Relaxed structures from a DFT study of N on C's site next to O on C's site in C (Fd-3m)

They can include metastable forms and reference structures, such as a clean host or a free molecule. Learned potentials proposed many of the starting structures, and made any amorphous part.

A periodic cell (C254NO, charge +1), relaxed in r2SCAN:
256
Lattice="-7.1195 7.1195 7.1195 7.1195 -7.1195 7.1195 7.1195 7.1195 -7.1195" pbc="T T T"
C 7.121 7.116 -7.116
C 5.341 7.117 -5.339
C 4.451 6.229 -4.451
C 6.23 8.006 -4.449
C 4.447 9.788 -4.448
C 5.34 5.337 -3.561
C 7.12 7.116 -3.557
C 5.338 8.897 -3.559
C 2.672 2.668 -2.668
C 4.45 4.444 -2.675
C 8.011 4.448 -2.671
C 6.23 6.228 -2.67
C 4.448 8.007 -2.672
C 3.561 1.777 -1.778
C 10.684 1.786 -1.779
C 1.785 3.558 -1.776
C 5.34 3.558 -1.782
C 8.905 3.565 -1.785
C 3.559 5.33 -1.789
C 7.119 5.339 -1.779
C 5.335 7.116 -1.781
C 3.554 8.894 -1.784
C 2.671 0.887 -0.887
C 9.79 0.892 -0.893
C 0.9 2.669 -0.878
C 4.451 2.668 -0.89
C 8.014 2.669 -0.896
C 2.67 4.444 -0.892
C 6.23 4.449 -0.891
C 4.444 6.213 -0.906
C 8.005 6.231 -0.888
C 2.657 7.998 -0.907
C 6.217 8.008 -0.88
C 4.443 9.784 -0.888
C 2.667 11.558 -0.88
C 0.89 13.346 -0.888
C 3.561 -0.003 0.004
C 7.121 0.003 -0.003
C 10.68 0.003 -0.003
C 1.785 1.778 0.007
C 5.341 1.78 -0.002
C 8.901 1.782 -0.003
C 0.002 3.558 0.007
C 3.56 3.557 0
C 7.12 3.561 -0.003
C 1.774 5.329 -0.004
C 5.335 5.338 -0.003
C 8.895 5.343 0.003
C 3.548 7.086 -0.032
C 7.111 7.122 0.003
C 1.745 8.889 -0.032
C 5.309 8.899 0.014
C 3.558 10.65 0.014
C 1.781 12.452 0.003
C 2.671 -0.894 0.893
C 6.233 -0.886 0.892
C 9.791 -0.887 0.888
C 0.891 0.887 0.893
C 4.45 0.89 0.89
C 8.011 0.893 0.888
C 11.57 0.89 0.891
C -0.89 2.668 0.894
C 2.671 2.668 0.893
C 6.23 2.67 0.888
C 9.788 2.672 0.891
C 0.886 4.444 0.892
C 4.448 4.447 0.889
C 8.005 4.454 0.89
C 2.657 6.211 0.879
C 6.217 6.238 0.889
C 0.87 7.998 0.879
C 4.387 7.984 0.865
C 2.643 9.728 0.865
C 0.898 11.558 0.889
C -0.887 13.346 0.89
N 3.398 8.739 1.62
C 3.565 -1.78 1.787
C 7.139 -1.759 1.781
C 10.681 -1.779 1.778
C 1.781 -0.003 1.783
C 5.341 0.004 1.78
C 8.904 0.006 1.778
C 0 1.777 1.783
C 3.559 1.78 1.782
C 7.119 1.782 1.778
C 10.679 1.781 1.78
C -1.784 3.557 1.783
C 1.778 3.557 1.782
C 5.338 3.56 1.778
C 8.896 3.563 1.78
C -0.011 5.33 1.781
C 3.554 5.335 1.776
C 7.11 5.346 1.781
C 1.746 7.086 1.77
C 5.309 7.133 1.78
C -0.006 8.894 1.776
C 1.792 10.65 1.78
C 0.005 12.451 1.781
C 2.643 7.984 2.609
C 9.792 -2.669 2.669
C 6.265 -2.633 2.681
C 0.895 -0.896 2.67
C 4.452 -0.883 2.674
C 8.019 -0.879 2.67
C 2.668 0.89 2.672
C 6.229 0.894 2.669
C 9.791 0.893 2.668
C 0.888 2.668 2.673
C 4.447 2.67 2.669
C 8.007 2.672 2.669
C -0.897 4.444 2.672
C 2.667 4.447 2.67
C 6.226 4.452 2.669
C 9.785 4.452 2.671
C -2.673 6.229 2.673
C 0.872 6.213 2.666
C 4.443 6.231 2.665
C -0.894 8.007 2.67
C -2.671 9.788 2.669
C 0.89 9.784 2.665
C -0.888 11.567 2.669
C 3.558 7.133 3.532
C 1.792 8.899 3.532
C 7.139 -3.55 3.57
C 3.574 -3.495 3.625
C 1.785 -1.786 3.565
C 5.348 -1.759 3.57
C 8.905 -1.777 3.558
C 3.558 0.004 3.563
C 7.121 0.007 3.558
C 10.68 -0.001 3.557
C 1.776 1.78 3.563
C 5.336 1.783 3.558
C 8.897 1.781 3.557
C -0.004 3.558 3.562
C 3.556 3.56 3.56
C 7.116 3.562 3.558
C 10.676 3.56 3.561
C -1.783 5.337 3.562
C 1.775 5.338 3.557
C 5.335 5.342 3.558
C 8.894 5.342 3.562
C -3.561 7.117 3.563
C -0.003 7.116 3.557
C -1.781 8.897 3.56
C -3.558 10.677 3.558
C 0.001 10.676 3.558
C 9.79 -0.893 4.445
C 8.005 0.892 4.445
C 6.223 2.671 4.445
C 9.786 2.669 4.448
C 4.447 4.452 4.448
C 8.007 4.451 4.449
C 2.667 6.238 4.439
C 6.226 6.233 4.448
C 0.898 8.008 4.439
C 4.442 8.032 4.435
C -0.888 9.787 4.448
C 2.692 9.783 4.435
C 6.265 -4.439 4.487
C 8.019 -2.665 4.455
C 4.459 -2.633 4.487
C 2.67 -0.886 4.455
C 6.233 -0.879 4.455
C 0.885 0.889 4.454
C 4.447 0.894 4.451
C -0.894 2.668 4.453
C 2.666 2.67 4.452
C -2.673 4.447 4.453
C 0.887 4.449 4.452
C -4.452 6.226 4.454
C -0.892 6.228 4.452
C -2.671 8.006 4.452
C 7.121 -1.777 5.343
C 1.775 0.003 5.343
C 5.336 0.007 5.343
C 8.893 -0.005 5.33
C -0.009 1.78 5.347
C 3.556 1.782 5.341
C 7.108 1.781 5.33
C -1.784 3.557 5.343
C 1.775 3.561 5.342
C 5.336 3.562 5.338
C 8.894 3.556 5.339
C -3.561 5.332 5.347
C -0.001 5.339 5.341
C 3.559 5.346 5.332
C 7.118 5.34 5.34
C -5.338 7.116 5.343
C -1.779 7.116 5.342
C 1.781 7.122 5.333
C 5.343 7.126 5.334
C 0.005 8.899 5.332
C 7.139 -5.339 5.361
C 5.348 -3.55 5.361
C 3.559 -1.759 5.361
C 6.233 -6.228 6.234
C 4.452 -4.446 6.237
C 2.67 -2.665 6.234
C 6.233 -2.665 6.241
C 4.448 -0.879 6.241
C 8.006 -0.892 6.228
C 2.666 0.893 6.233
C 6.223 0.892 6.227
C 0.882 2.669 6.236
C 4.446 2.672 6.229
C 7.992 2.665 6.214
C -0.893 4.448 6.233
C 2.668 4.454 6.227
C 6.227 4.451 6.229
C -2.672 6.223 6.236
C 0.89 6.231 6.227
C 4.448 6.236 6.224
C -0.887 8.009 6.227
C 5.341 -5.34 7.124
C 3.558 -3.557 7.124
C 5.336 -1.777 7.127
C 3.556 0.006 7.126
C 7.108 -0.005 7.115
C 1.775 1.782 7.123
C 5.335 1.781 7.119
C -0.007 3.565 7.127
C 3.558 3.563 7.118
C 7.117 3.556 7.116
C -1.776 5.334 7.127
C 1.781 5.343 7.117
C 5.34 5.342 7.116
C 4.447 -2.669 8.014
C 2.666 -0.887 8.013
C 6.223 -0.893 8.012
C 0.885 0.892 8.012
C 4.446 0.893 8.013
C -0.906 2.664 8.033
C 2.669 2.672 8.01
C 6.226 2.669 8.008
C -2.677 4.435 8.033
C 0.893 4.454 8.012
C 4.449 4.452 8.007
C 3.556 -1.779 8.903
C 1.775 0.003 8.902
C 5.335 -0.001 8.902
C -0.001 1.786 8.906
C 3.558 1.781 8.901
C -1.716 3.624 8.915
C 1.783 3.562 8.9
C 5.339 3.56 8.898
C 0.882 -0.884 9.789
C -0.906 0.913 9.784
C 2.669 0.89 9.792
C 0.896 2.674 9.794
C -4.428 4.435 9.784
O -2.472 2.868 9.989
C -0.007 0.007 10.685
C -1.716 1.795 10.745
C 1.783 1.779 10.682
C 0.893 0.891 11.575

A periodic cell (C254NO, net moment 1 μB), relaxed in r2SCAN:
256
Lattice="-7.1195 7.1195 7.1195 7.1195 -7.1195 7.1195 7.1195 7.1195 -7.1195" pbc="T T T"
C 6.229 4.465 -4.464
C 6.208 8.026 -4.443
C 3.56 3.559 -3.558
C 7.121 3.571 -3.571
C 5.341 5.346 -3.568
C 5.311 8.899 -3.54
C 2.673 2.664 -2.665
C 6.233 2.676 -2.677
C 9.787 2.672 -2.673
C 4.452 4.452 -2.673
C 8.01 4.463 -2.684
C 2.669 6.226 -2.669
C 6.232 6.237 -2.681
C 4.435 8.011 -2.66
C 7.122 1.784 -1.785
C 1.784 3.54 -1.76
C 5.346 3.564 -1.785
C 8.899 3.567 -1.788
C 3.561 5.339 -1.781
C 7.121 5.347 -1.789
C 1.779 7.116 -1.778
C 5.338 7.122 -1.783
C 3.55 8.899 -1.773
C 6.235 0.892 -0.892
C 4.463 2.674 -0.893
C 8.01 2.674 -0.895
C 11.57 2.66 -0.889
C 2.675 4.447 -0.885
C 6.234 4.455 -0.895
C 0.89 6.225 -0.887
C 4.451 6.23 -0.891
C 2.665 8.009 -0.886
C 0.888 9.788 -0.889
C 4.443 9.792 -0.887
C 0.894 2.628 -0.846
C 7.122 0 0.001
C 1.9 1.781 0.021
C 5.351 1.782 -0.002
C 8.897 1.781 -0.003
C 12.459 1.761 0.007
C 0.001 3.542 0.019
C 3.586 3.576 0.003
C 7.123 3.563 -0.004
C 10.676 3.558 0
C 1.78 5.336 0.002
C 5.346 5.346 -0.002
C 0 7.117 0.003
C 3.558 7.119 0
C 1.777 8.899 0.002
C 5.337 8.9 0.001
C 1.763 12.474 0.006
C 6.235 -0.893 0.893
O 1.273 0.949 0.95
C 4.47 0.891 0.892
C 8.009 0.889 0.89
C 11.56 0.888 0.889
C 2.721 2.696 0.895
C 6.236 2.672 0.888
C 9.786 2.67 0.889
C 0.891 4.444 0.895
C 4.463 4.459 0.889
C 8.01 4.452 0.888
C -0.892 6.227 0.892
C 2.669 6.228 0.889
C 6.232 6.233 0.888
C 0.887 8.009 0.89
C 4.448 8.01 0.89
C 2.667 9.792 0.89
C 0.887 11.575 0.885
C 0.002 12.484 1.748
C 7.122 -1.786 1.785
C 1.9 0.02 1.782
C 5.351 -0.003 1.783
C 8.897 -0.004 1.782
C 12.459 0.007 1.762
C 3.595 1.789 1.79
C 7.123 1.778 1.779
C 10.671 1.78 1.781
C 1.78 3.558 1.781
C 5.349 3.564 1.779
C 8.897 3.56 1.779
C -0.003 5.339 1.782
C 3.56 5.34 1.778
C 7.12 5.341 1.778
C -1.783 7.119 1.782
C 1.776 7.119 1.777
C 5.338 7.119 1.779
C -0.002 8.9 1.778
C 3.557 8.9 1.779
C 1.778 10.684 1.777
C -0.165 1.935 1.936
C 0.894 -0.846 2.629
C 2.673 -2.666 2.665
C 6.233 -2.678 2.677
C 9.787 -2.674 2.673
C 4.463 -0.893 2.675
C 8.01 -0.896 2.675
C 11.57 -0.89 2.66
C 2.721 0.894 2.697
C 6.236 0.887 2.673
C 9.786 0.888 2.671
C 0.871 2.687 2.688
C 4.466 2.674 2.675
C 8.009 2.666 2.667
C 11.553 2.674 2.675
C 2.668 4.448 2.67
C 6.232 4.449 2.666
C -0.898 4.457 2.675
C 9.783 4.453 2.671
C 0.887 6.229 2.669
C 4.445 6.229 2.665
C 8.007 6.23 2.67
C -0.89 8.01 2.668
C 2.663 8.009 2.664
C 6.227 8.008 2.671
C -2.67 9.789 2.67
C 0.889 9.794 2.666
C 1.784 -1.761 3.54
C 0.001 0.018 3.543
C 3.56 -3.559 3.56
C 7.121 -3.572 3.572
C 5.346 -1.786 3.565
C 8.899 -1.789 3.567
C 3.586 0.002 3.577
C 7.123 -0.005 3.564
C 10.676 -0.001 3.558
C 1.78 1.78 3.559
C 5.349 1.778 3.565
C 8.897 1.778 3.561
C -0.002 3.582 3.583
C 3.56 3.558 3.559
C 7.12 3.553 3.554
C 10.67 3.562 3.563
C -1.785 5.344 3.563
C 1.776 5.341 3.56
C 5.334 5.336 3.552
C 8.893 5.339 3.561
C -3.565 7.121 3.565
C -0.001 7.121 3.558
C 3.548 7.119 3.55
C 7.115 7.116 3.559
C -1.777 8.901 3.556
C 1.777 8.902 3.556
C 5.336 8.894 3.562
C 2.675 -0.885 4.448
C 0.891 0.894 4.445
C 2.668 2.669 4.449
C 6.232 2.665 4.45
C 4.445 4.446 4.447
C 8.003 4.438 4.439
C 2.662 6.228 4.445
C 6.217 6.222 4.437
C -2.662 8.01 4.446
C 0.889 8.012 4.447
C 4.43 8.005 4.435
C 6.229 -4.465 4.466
C 4.452 -2.674 4.453
C 8.01 -2.685 4.464
C 6.234 -0.896 4.456
C 4.463 0.888 4.46
C 8.01 0.887 4.452
C -0.898 2.674 4.458
C 9.783 2.67 4.454
C -2.675 4.451 4.452
C 0.885 4.46 4.461
C -4.46 6.229 4.46
C -0.889 6.232 4.45
C 5.341 -3.569 5.346
C 3.561 -1.782 5.34
C 7.121 -1.789 5.348
C 1.78 0.001 5.337
C 5.346 -0.003 5.347
C -0.003 1.781 5.34
C 3.56 1.777 5.341
C 7.12 1.777 5.342
C -1.785 3.562 5.345
C 1.776 3.559 5.341
C 5.334 3.552 5.336
C 8.893 3.56 5.34
C -3.563 5.342 5.343
C -0.001 5.345 5.346
C 3.547 5.334 5.335
C 7.111 5.314 5.315
C -1.774 7.12 5.337
C 1.776 7.12 5.338
C 5.302 7.114 5.31
C -3.543 8.898 5.332
C 3.554 8.897 5.336
C -5.357 7.124 5.356
C 2.669 -2.67 6.227
C 6.232 -2.682 6.238
C 0.89 -0.887 6.225
C 4.451 -0.892 6.231
C -0.892 0.891 6.228
C 2.669 0.888 6.229
C 6.232 0.887 6.234
C 0.887 2.668 6.23
C 4.445 2.664 6.229
C -0.889 4.449 6.233
C 2.662 4.444 6.229
C 6.217 4.436 6.223
C -4.46 4.459 6.229
C -2.658 6.227 6.228
C 0.888 6.232 6.232
C 4.427 6.22 6.221
C 7.951 6.217 6.218
C -4.415 8.006 6.222
C 2.664 8.009 6.227
C 6.197 7.953 6.215
N 6.932 6.958 6.958
C 1.779 -1.778 7.117
C 5.338 -1.783 7.123
C 0 0.002 7.118
C 3.558 -0.001 7.12
C 1.776 1.776 7.12
C 5.338 1.778 7.12
C 3.548 3.549 7.12
C -3.565 3.564 7.122
C -0.001 3.557 7.121
C 7.115 3.558 7.117
C -1.774 5.336 7.121
C 1.776 5.337 7.121
C 5.302 5.31 7.115
C -3.532 7.114 7.115
C 3.549 7.116 7.117
C 6.208 -4.444 8.027
C 4.435 -2.66 8.012
C 2.665 -0.887 8.01
C 0.887 0.889 8.01
C 4.448 0.889 8.011
C -0.89 2.667 8.011
C 2.663 2.663 8.01
C 6.227 2.67 8.009
C -2.662 4.445 8.011
C 0.889 4.446 8.012
C 4.43 4.434 8.005
C -4.415 6.221 8.007
C 2.664 6.226 8.01
C 6.197 6.214 7.954
C 5.311 -3.541 8.9
C 3.55 -1.774 8.9
C 1.777 0.001 8.9
C -0.002 1.777 8.901
C 3.557 1.778 8.901
C -1.777 3.555 8.902
C 1.777 3.555 8.903
C 5.336 3.561 8.895
C -3.543 5.331 8.899
C 3.554 5.335 8.898
C 4.443 -0.888 9.793
C 2.667 0.889 9.793
C -2.67 2.669 9.79
C 0.889 2.665 9.795
C 1.778 1.776 10.685
C 0.887 0.885 11.576
C 0.002 1.747 12.485

A periodic cell (C254NO, charge -1), relaxed in r2SCAN:
256
Lattice="-7.1195 7.1195 7.1195 7.1195 -7.1195 7.1195 7.1195 7.1195 -7.1195" pbc="T T T"
C 6.225 6.229 -6.225
C 7.107 5.343 -5.337
C 5.337 7.122 -5.337
C 9.737 4.471 -4.455
C 6.219 4.452 -4.446
C 4.447 6.233 -4.446
C 7.994 6.238 -4.447
C 3.559 3.563 -3.556
C 7.103 3.562 -3.555
C 5.334 5.345 -3.554
C 8.872 5.352 -3.561
C 3.56 7.123 -3.555
C 7.111 7.125 -3.557
C 2.673 2.67 -2.667
C 6.219 2.672 -2.665
C 4.447 4.456 -2.662
C 7.99 4.454 -2.663
C 2.669 6.231 -2.665
C 6.222 6.236 -2.662
C 4.448 8.014 -2.663
C 2.67 9.789 -2.666
C 9.732 2.67 -2.646
C 3.561 1.781 -1.777
C 7.106 1.78 -1.773
C 1.784 3.56 -1.776
C 5.333 3.565 -1.772
C 8.868 3.557 -1.762
C 3.558 5.349 -1.769
C 7.109 5.345 -1.773
C 1.777 7.119 -1.777
C 5.337 7.13 -1.768
C 3.559 8.903 -1.772
C 1.779 10.678 -1.777
C 2.676 0.888 -0.883
C 6.224 0.892 -0.887
C 0.908 2.665 -0.874
C 4.448 2.672 -0.884
C 7.992 2.671 -0.879
C 11.567 2.665 -0.897
C 9.781 4.444 -0.892
C 2.67 4.453 -0.886
C 6.222 4.458 -0.88
C 4.447 6.246 -0.872
C 8.004 6.233 -0.885
C 2.663 8.015 -0.884
C 0.003 -0.003 0.008
C 3.563 -0.001 0.001
C 7.12 0.003 0.001
C 10.682 0 0.001
C 1.79 1.78 0.011
C 5.336 1.78 0.005
C 8.9 1.782 -0.001
C 3.56 3.563 0.006
C 7.11 3.561 0.009
C 10.677 3.556 -0.004
C 1.777 5.34 0.001
C 8.896 5.339 0
C 5.335 5.353 0.014
C 3.553 7.143 0.025
C 1.753 8.902 -0.012
C 1.779 12.457 0.003
C 6.236 -0.885 0.89
C 9.794 -0.885 0.89
C 0.893 0.888 0.896
C 4.45 0.888 0.894
C 8.013 0.893 0.889
C 11.569 0.892 0.891
C -0.89 2.668 0.89
C 2.674 2.67 0.897
C 6.225 2.671 0.895
C 9.789 2.67 0.889
C 0.886 4.448 0.89
C 4.448 4.456 0.896
C 8.005 4.451 0.893
C 2.661 6.233 0.897
C 6.227 6.249 0.907
C 0.871 8.004 0.887
C 4.442 8.061 0.939
C 2.618 9.795 0.87
C 0.871 11.573 0.887
C 7.151 -1.757 1.788
C 10.68 -1.778 1.782
C 1.779 -0.002 1.782
C 5.341 -0.003 1.78
C 8.911 0.011 1.783
C 0 1.78 1.782
C 3.562 1.779 1.784
C 7.12 1.78 1.781
C 10.682 1.783 1.781
C 1.779 3.56 1.782
C 5.338 3.561 1.784
C 8.899 3.559 1.781
C -0.01 5.331 1.779
C 3.557 5.345 1.784
C 7.12 5.343 1.786
C 1.749 7.102 1.784
C 5.333 7.15 1.814
C -0.016 8.896 1.779
C 3.417 8.914 1.797
C 1.742 10.688 1.772
C 9.791 -2.669 2.672
C 4.449 -0.901 2.667
C 8.03 -0.873 2.666
C -0.894 0.893 2.673
C 2.67 0.887 2.671
C 6.23 0.887 2.669
C 9.795 0.897 2.671
C -2.669 2.67 2.671
C 0.89 2.67 2.671
C 4.451 2.669 2.671
C 8.009 2.669 2.671
C -0.894 4.445 2.669
C 9.794 4.443 2.671
C 2.67 4.452 2.671
C 6.229 4.451 2.673
C 0.873 6.219 2.669
C 4.448 6.237 2.675
C -0.9 8.005 2.668
C 2.612 7.987 2.671
C 0.863 9.788 2.672
O 3.997 9.755 2.705
C 5.341 -1.804 3.538
C 3.417 10.663 3.546
C 8.902 -1.779 3.56
C 3.559 -0.007 3.557
C 7.122 -0.003 3.556
C -1.781 1.782 3.564
C 1.78 1.779 3.56
C 5.339 1.777 3.558
C 8.9 1.781 3.562
C -3.558 3.557 3.562
C 0 3.56 3.561
C 3.562 3.559 3.557
C 7.119 3.559 3.561
C -1.783 5.336 3.56
C 1.78 5.342 3.559
C 5.341 5.34 3.564
C -3.559 7.117 3.559
C -0.014 7.113 3.561
C 3.568 7.135 3.553
C -1.787 8.901 3.559
C 1.738 8.889 3.571
C 4.442 -2.718 4.399
C 8.006 -2.68 4.446
C 2.663 -0.895 4.445
C 6.225 -0.904 4.438
C 4.448 0.884 4.446
C 8.006 0.889 4.45
C 2.676 2.67 4.443
C 6.225 2.667 4.447
C 4.45 4.45 4.449
C 0.894 4.451 4.448
C -0.895 6.228 4.449
C -2.67 8.013 4.447
C 0.887 0.891 4.452
C -0.89 2.671 4.454
C -2.669 4.447 4.453
C 8.013 4.445 4.452
C -4.444 6.224 4.452
C 2.676 6.239 4.451
C 6.239 6.218 4.456
C 0.868 8.004 4.456
C 4.504 8.001 4.459
C 5.333 -3.593 5.31
C 3.553 -1.804 5.317
C 7.117 -1.789 5.331
C 1.777 -0.002 5.341
C 5.337 -0.011 5.33
C 0.003 1.784 5.343
C 3.56 1.776 5.337
C 7.111 1.778 5.335
C -1.778 3.561 5.343
C 1.792 3.558 5.33
C 5.337 3.558 5.338
C -3.556 5.34 5.341
C 0.001 5.34 5.338
C 3.563 5.34 5.341
C 7.122 5.333 5.344
C -5.329 7.114 5.346
C -1.784 7.126 5.334
C 1.778 7.121 5.339
C 3.568 8.907 5.325
C 7.156 -5.342 5.369
C 5.343 7.096 5.364
C 6.239 -6.235 6.242
C 6.227 -2.686 6.211
C 4.447 -0.907 6.214
C 8.004 -0.894 6.227
C -0.895 0.902 6.244
C 2.669 0.886 6.229
C 6.222 0.883 6.224
C -2.671 2.674 6.242
C 0.91 2.675 6.214
C 4.447 2.667 6.227
C 7.994 2.668 6.222
C -4.447 4.448 6.236
C 6.225 4.446 6.231
C -0.884 4.451 6.226
C 2.674 4.451 6.226
C -6.227 6.226 6.234
C -2.665 6.242 6.218
C 0.891 6.23 6.23
C 4.453 6.219 6.241
C 2.676 8.009 6.221
C 5.341 -5.343 7.12
C 7.12 -3.565 7.117
C 5.335 -1.793 7.107
C -0.003 0.009 7.129
C 3.558 -0.01 7.111
C 7.109 -0.006 7.115
C -1.779 1.803 7.145
C 1.782 1.78 7.119
C 5.334 1.775 7.116
C -3.559 3.56 7.132
C 0.032 3.553 7.097
C 3.56 3.558 7.119
C 7.107 3.559 7.117
C 1.786 5.341 7.119
C 5.337 5.333 7.127
C -1.785 5.357 7.103
C 4.448 -2.675 8.004
C 2.67 -0.893 8.007
C 6.222 -0.899 8.002
C 0.887 0.894 8.02
C 4.447 0.883 8.004
C -0.873 2.708 8.01
C 2.671 2.669 8.009
C 6.219 2.667 8.008
C 4.448 4.447 8.013
C -2.631 4.452 8.008
C 0.904 4.454 8.006
C -4.447 6.224 8.012
C -1.612 3.704 8.756
C 5.338 -3.563 8.899
C 3.56 -1.785 8.897
C 1.784 -0.003 8.9
C 5.333 -0.007 8.895
C -0.004 1.792 8.914
C 3.559 1.777 8.897
C 1.786 3.561 8.899
C 5.333 3.559 8.901
C -3.559 5.328 8.9
C 0.908 -0.905 9.795
C 4.448 -0.894 9.788
C -0.859 0.881 9.844
C 2.673 0.888 9.79
C 0.895 2.67 9.79
C 4.447 2.67 9.79
C -0.873 4.45 9.752
C 1.79 -1.79 10.68
C 0.036 -0.029 10.683
C 1.788 1.778 10.682
C -0.004 3.546 10.669
N -1.581 1.61 10.85
C 0.911 0.881 11.579
C -0.859 2.616 11.579
